Relaxed structures: P21/c LaTaO4(100) on I-42d CuInSe2(110)

2 cells of LaTaO4(100) on 2 of CuInSe2(110), with [001] along [1-10]; the film is strained by +4.9% and +4.4% in the plane and −3.9% along its normal. The learned potential PET-MAD placed the film on the substrate, for up to three pairs of terminations. DFT then relaxed up to 6 Å on each side of the interface, with the rest of the substrate held and the rest of the film rigid, and the same atoms of each slab alone.

The interface (22 Cu, 22 In, 24 La, 96 O, 44 Se and 24 Ta atoms), relaxed in r2SCAN+rVV10:
232
Lattice="4.7131 6.689 0 -9.4933 6.689 0 0 0 56" pbc="T T F"
Se -6.941 7.616 6.696
Se 0.162 7.616 6.696
Se -2.388 4.078 6.863
Se -4.778 10.767 6.863
In -9.012 6.515 7.567
In -1.908 6.515 7.567
Cu -6.826 9.763 7.584
Cu 0.277 9.763 7.584
Cu -6.184 6.815 8.805
Cu 0.919 6.815 8.805
Se -5.91 4.343 8.908
Se 1.193 4.343 8.908
In -1.187 3.265 9.01
In -3.577 9.954 9.01
Se -3.761 7.378 9.14
Se 3.342 7.378 9.14
Se -7.209 7.451 10.909
Se -0.106 7.451 10.909
In -4.744 3.377 11.032
In 2.359 3.377 11.032
Cu -2.399 6.683 11.016
Cu 4.705 6.683 11.016
Se -2.302 4.273 11.166
Se -4.692 10.962 11.166
Se -1.115 0.937 12.957
Se -3.506 7.626 12.957
Cu -1.195 3.345 13.08
In -5.942 6.689 13.08
In 1.161 6.689 13.08
Cu -3.585 10.034 13.08
Se 1.099 4.08 13.204
Se -1.291 10.769 13.204
Se -2.453 4.08 15.003
Se -4.843 10.769 15.003
In 0 0 15.126
Cu -4.747 3.344 15.126
Cu 2.357 3.344 15.126
In -2.39 6.689 15.126
Se -7.057 7.626 15.25
Se 0.046 7.626 15.25
Se -5.862 4.282 17.048
Se 1.241 4.282 17.048
In -1.195 3.345 17.172
Cu -5.942 6.689 17.172
Cu 1.161 6.689 17.172
In -3.585 10.034 17.172
Se -3.648 7.424 17.295
Se 3.455 7.424 17.295
Se -7.199 7.424 19.094
Se -0.096 7.424 19.094
Cu 0 0 19.218
In -4.747 3.344 19.218
In 2.357 3.344 19.218
Cu -2.39 6.689 19.218
Se -2.31 4.282 19.341
Se -4.701 10.971 19.341
Se -1.115 0.937 21.14
Se -3.506 7.626 21.14
Cu -1.195 3.345 21.263
In -5.942 6.689 21.263
In 1.161 6.689 21.263
Cu -3.585 10.034 21.263
Se 1.099 4.08 21.387
Se -1.291 10.769 21.387
Se -2.536 4.092 23.122
Se -4.84 10.767 23.159
In -2.381 6.693 23.301
In 4.699 6.677 23.321
Cu -7.121 10.034 23.307
Cu -4.848 3.419 23.417
Se -7.077 7.633 23.402
Se 0.028 7.689 23.398
In -1.107 3.285 25.126
Se 1.25 4.318 25.195
Cu 1.207 6.703 25.222
In -3.646 10.014 25.348
Se -5.93 4.331 25.388
Cu -6.026 6.738 25.353
Se -3.723 7.425 25.432
Se 3.48 7.415 25.51
Cu -2.034 6.613 26.774
Se -2.203 4.308 27.255
Cu -9.245 6.59 27.258
Se 0.102 7.303 27.278
Se -7.153 7.616 27.26
In 0.191 9.841 27.265
Se -4.984 10.973 27.341
In 1.983 3.473 27.599
O 0.871 4.368 29.247
O -4.352 3.222 29.418
O -9.122 6.477 29.517
O -4.103 7.985 29.51
O -1.77 6.206 29.94
O 2.692 8.081 29.903
O -2.027 11.389 29.86
O -6.509 9.564 29.965
La -6.434 7.167 30.12
La -1.678 3.824 30.239
La 0.414 7.403 30.273
La -4.307 10.662 30.269
Ta -2.978 7.332 30.84
Ta -0.583 0.638 30.872
Ta -5.343 4.005 30.899
Ta 1.774 3.977 30.948
O -1.589 8.709 30.943
O 0.23 2.395 31.003
O 3.11 5.357 31.037
O -4.497 5.733 30.999
O 0.279 5.243 31.739
O -3.601 3.047 31.822
O -8.303 6.46 31.879
O -4.353 8.687 31.905
O -2.371 6.433 32.594
O 3.072 7.569 32.598
O -7.155 9.738 32.591
O -1.671 10.894 32.569
O -1.431 3.796 33.39
Ta -0.739 5.588 33.447
O -6.136 7.111 33.426
O 0.288 7.57 33.36
O -4.485 10.964 33.39
Ta -2.973 2.152 33.451
Ta -7.741 5.515 33.457
Ta -5.459 8.894 33.463
La 0.571 2.42 34.657
O -3.933 3.28 34.697
O 0.673 5.057 34.675
La 3.078 5.663 34.659
La -4.175 5.764 34.657
O -8.68 6.625 34.697
O -4.073 8.402 34.675
La -1.668 9.008 34.659
O -1.902 1.492 34.997
O -6.648 4.837 34.997
O -1.712 6.359 34.996
O -6.458 9.704 34.996
O -0.323 3.283 36.625
O -5.07 6.628 36.625
O -0.554 8.447 36.632
O -5.301 11.791 36.632
O -3.039 4.843 36.941
O 1.815 6.404 36.938
O -7.786 8.188 36.941
O -2.932 9.748 36.938
La -2.796 2.359 36.964
La -7.542 5.703 36.964
La -0.6 5.815 36.97
La -5.346 9.159 36.97
O -0.843 1.014 38.165
Ta 0.783 2.626 38.169
O 2.225 3.859 38.184
O -5.589 4.359 38.165
Ta 3.197 5.933 38.166
Ta -3.964 5.971 38.169
O -2.521 7.203 38.184
Ta -1.549 9.278 38.166
O -0.56 4.02 39.024
O -5.307 7.365 39.024
O 0.21 8.497 39.038
O -4.536 11.841 39.038
O -3.396 5.024 39.769
O 2.121 6.165 39.767
O -8.143 8.368 39.769
O -2.626 9.509 39.767
O -2.299 2.471 40.636
Ta -1.628 4.241 40.636
O -7.045 5.815 40.636
O -0.649 6.314 40.635
Ta -6.375 7.585 40.636
Ta 0.786 7.55 40.636
O -5.396 9.659 40.635
Ta -3.96 10.895 40.636
La -0.341 1.125 41.833
O -0.239 3.763 41.85
La 2.166 4.369 41.835
La -5.087 4.47 41.833
O -4.985 7.107 41.85
La -2.58 7.713 41.835
O -0.132 8.675 41.873
O -4.879 12.02 41.873
O -2.624 5.065 42.171
O 1.899 6.887 42.172
O -7.37 8.409 42.171
O -2.847 10.232 42.172
O -1.235 1.989 43.8
O -5.982 5.333 43.8
O -1.466 7.153 43.807
O -6.213 10.497 43.807
O -3.951 3.549 44.116
La -1.512 4.52 44.145
O 0.903 5.109 44.113
O -8.698 6.893 44.116
La 1.006 7.753 44.14
La -6.259 7.865 44.145
O -3.844 8.454 44.113
La -3.741 11.098 44.14
Ta -0.164 1.337 45.357
O 1.301 2.566 45.437
Ta 2.303 4.607 45.355
Ta -4.911 4.682 45.357
O -3.446 5.91 45.437
O 2.963 6.401 45.413
Ta -2.444 7.952 45.355
O -1.784 9.745 45.413
O -1.484 2.553 46.297
O -6.231 5.898 46.297
O -0.865 7.126 46.307
O -5.611 10.47 46.307
O -4.295 3.668 46.891
O 1.147 4.863 46.892
O -9.042 7.013 46.891
O -3.6 8.208 46.892
O -1.636 4.836 47.929
O 1.349 7.735 47.932
O -6.383 8.18 47.929
O -3.398 11.08 47.932
Ta -2.561 2.866 48.039
Ta -7.308 6.211 48.039
Ta -0.192 6.203 48.046
Ta -4.938 9.547 48.046
La 1.123 2.987 48.465
La -3.624 6.332 48.465
La 3.434 6.364 48.48
La -1.313 9.709 48.48
O -1.104 2.149 48.99
O -5.85 5.493 48.99
O -1.358 7.334 49
O -6.105 10.679 49
O -3.739 3.548 49.319
O 0.835 5.314 49.326
O -8.485 6.893 49.319
O -3.912 8.658 49.326

The strained slab of P21/c LaTaO4(100) alone (24 La, 96 O and 24 Ta atoms), relaxed in r2SCAN+rVV10:
144
Lattice="4.7131 6.689 0 -9.4933 6.689 0 0 0 33.6" pbc="T T F"
O -4.162 3.386 6.868
O 0.782 4.916 6.855
O -8.911 6.723 6.87
O -3.957 8.266 6.854
O -1.894 6.149 7.243
O 2.61 7.981 7.247
O -6.64 9.494 7.243
O -2.135 11.327 7.248
La -1.977 3.742 7.697
La -6.725 7.086 7.703
La 0.369 7.088 7.683
La -4.378 10.436 7.678
Ta 1.574 3.846 8.18
Ta 4.019 7.126 8.186
Ta -3.172 7.194 8.18
Ta -0.726 10.472 8.185
O 0.181 2.519 8.273
O 3.236 5.369 8.285
O -4.566 5.869 8.275
O -1.506 8.715 8.284
O -3.675 3.197 9.334
O 0.406 5.306 9.316
O -8.425 6.54 9.335
O -4.342 8.653 9.315
O -2.301 6.51 9.92
O 3.085 7.723 9.925
O -7.052 9.849 9.92
O -1.662 11.069 9.925
O -1.461 3.83 10.8
O -6.207 7.173 10.799
O 0.279 7.61 10.793
O -4.47 10.954 10.794
Ta -3.001 2.186 10.867
Ta -7.748 5.529 10.868
Ta -0.753 5.608 10.865
Ta -5.5 8.952 10.864
La 0.534 2.436 12.078
O -3.971 3.296 12.118
O 0.636 5.073 12.096
La 3.041 5.679 12.08
La -4.212 5.78 12.078
O -8.717 6.641 12.118
O -4.111 8.418 12.096
La -1.706 9.024 12.08
O -1.939 1.508 12.418
O -6.686 4.853 12.418
O -1.749 6.375 12.417
O -6.495 9.719 12.417
O -0.361 3.299 14.046
O -5.107 6.644 14.046
O -0.591 8.463 14.053
O -5.338 11.807 14.053
La -2.833 2.374 14.385
O -3.076 4.859 14.362
La -7.579 5.719 14.385
La -0.637 5.831 14.391
O 1.778 6.42 14.359
O -7.823 8.204 14.362
La -5.384 9.175 14.391
O -2.969 9.764 14.359
O -0.88 1.03 15.586
Ta 0.746 2.642 15.59
O 2.188 3.874 15.605
O -5.626 4.375 15.586
Ta 3.16 5.949 15.587
Ta -4.001 5.986 15.59
O -2.558 7.219 15.605
Ta -1.586 9.294 15.587
O -0.597 4.036 16.445
O -5.344 7.38 16.445
O 0.173 8.513 16.459
O -4.574 11.857 16.459
O -3.433 5.039 17.19
O 2.084 6.181 17.188
O -8.18 8.384 17.19
O -2.663 9.525 17.188
O -2.336 2.487 18.057
Ta -1.665 4.257 18.057
O -7.082 5.831 18.057
O -0.686 6.33 18.056
Ta -6.412 7.601 18.057
Ta 0.749 7.566 18.058
O -5.433 9.675 18.056
Ta -3.997 10.91 18.058
La -0.378 1.141 19.254
O -0.276 3.779 19.271
La 2.129 4.385 19.256
La -5.124 4.486 19.254
O -5.023 7.123 19.271
La -2.618 7.729 19.256
O -0.17 8.691 19.294
O -4.916 12.035 19.294
O -2.661 5.08 19.592
O 1.862 6.903 19.593
O -7.407 8.425 19.592
O -2.884 10.248 19.593
O -1.273 2.005 21.221
O -6.019 5.349 21.221
O -1.503 7.168 21.228
O -6.25 10.513 21.228
O -3.988 3.565 21.537
O 0.866 5.125 21.534
O -8.735 6.909 21.537
O -3.881 8.47 21.534
La -1.549 4.536 21.566
La 0.969 7.769 21.561
La -6.296 7.881 21.566
La -3.778 11.114 21.561
Ta -0.201 1.353 22.778
Ta 2.266 4.623 22.777
Ta -4.948 4.698 22.778
O 2.926 6.417 22.834
Ta -2.481 7.968 22.777
O -1.821 9.761 22.834
O 1.263 2.582 22.858
O -3.483 5.926 22.858
O -1.521 2.569 23.718
O -6.268 5.914 23.718
O -0.902 7.142 23.728
O -5.649 10.486 23.728
O -4.332 3.684 24.312
O 1.11 4.879 24.313
O -9.079 7.028 24.312
O -3.637 8.223 24.313
O -1.673 4.852 25.35
O -6.42 8.196 25.35
O 1.312 7.751 25.353
O -3.435 11.096 25.353
Ta -2.599 2.882 25.46
Ta -7.345 6.227 25.46
Ta -0.229 6.218 25.467
Ta -4.975 9.563 25.467
La 1.086 3.003 25.886
La -3.661 6.348 25.886
La 3.397 6.38 25.901
La -1.35 9.725 25.901
O -1.141 2.165 26.411
O -5.888 5.509 26.411
O -1.396 7.35 26.421
O -6.142 10.695 26.421
O -3.776 3.564 26.74
O 0.797 5.33 26.747
O -8.523 6.909 26.74
O -3.949 8.674 26.747
